Relaxed structures from a DFT study of the gas-phase insertion SiH3N(CH3)2 + SiF2 → CH3N(CH3)SiH2SiHF2

They can include metastable forms and fragments. Learned potentials proposed many of the starting structures.

A free molecule (2 C, 2 F, 9 H, 1 N and 2 Si atoms, singlet), relaxed in ωB97X-D3(BJ):
16
pbc="F F F"
C -0.547 -1.745 -0.301
H -1.586 -1.366 -0.244
H -0.298 -1.892 -1.363
H -0.519 -2.733 0.191
N 0.41 -0.845 0.321
C 0.173 -0.629 1.739
H 0.945 0.034 2.159
H 0.22 -1.588 2.285
H -0.815 -0.172 1.941
Si 1.122 0.408 -0.616
H 2.279 0.978 0.125
H 1.565 -0.148 -1.922
Si -0.394 2.143 -1.043
H 0.048 3.315 -1.84
F -1.675 1.53 -1.792
F -0.928 2.713 0.361

The reactants' complex (2 C, 2 F, 9 H, 1 N and 2 Si atoms, singlet), relaxed in ωB97X-D3(BJ):
16
pbc="F F F"
C 1.157 -0.209 1.075
H 2.143 0.192 0.796
H 0.822 0.296 1.991
H 1.248 -1.292 1.266
N 0.195 0.058 -0.017
C 0.675 -0.529 -1.287
H 0.894 -1.602 -1.166
H -0.087 -0.393 -2.066
H 1.591 -0.005 -1.605
Si -1.445 -0.55 0.405
H -1.713 -0.251 1.824
H -1.367 -2.026 0.221
H -2.431 0.024 -0.527
F -0.995 2.207 0.919
Si 0.158 2.113 -0.266
F -0.846 1.968 -1.562
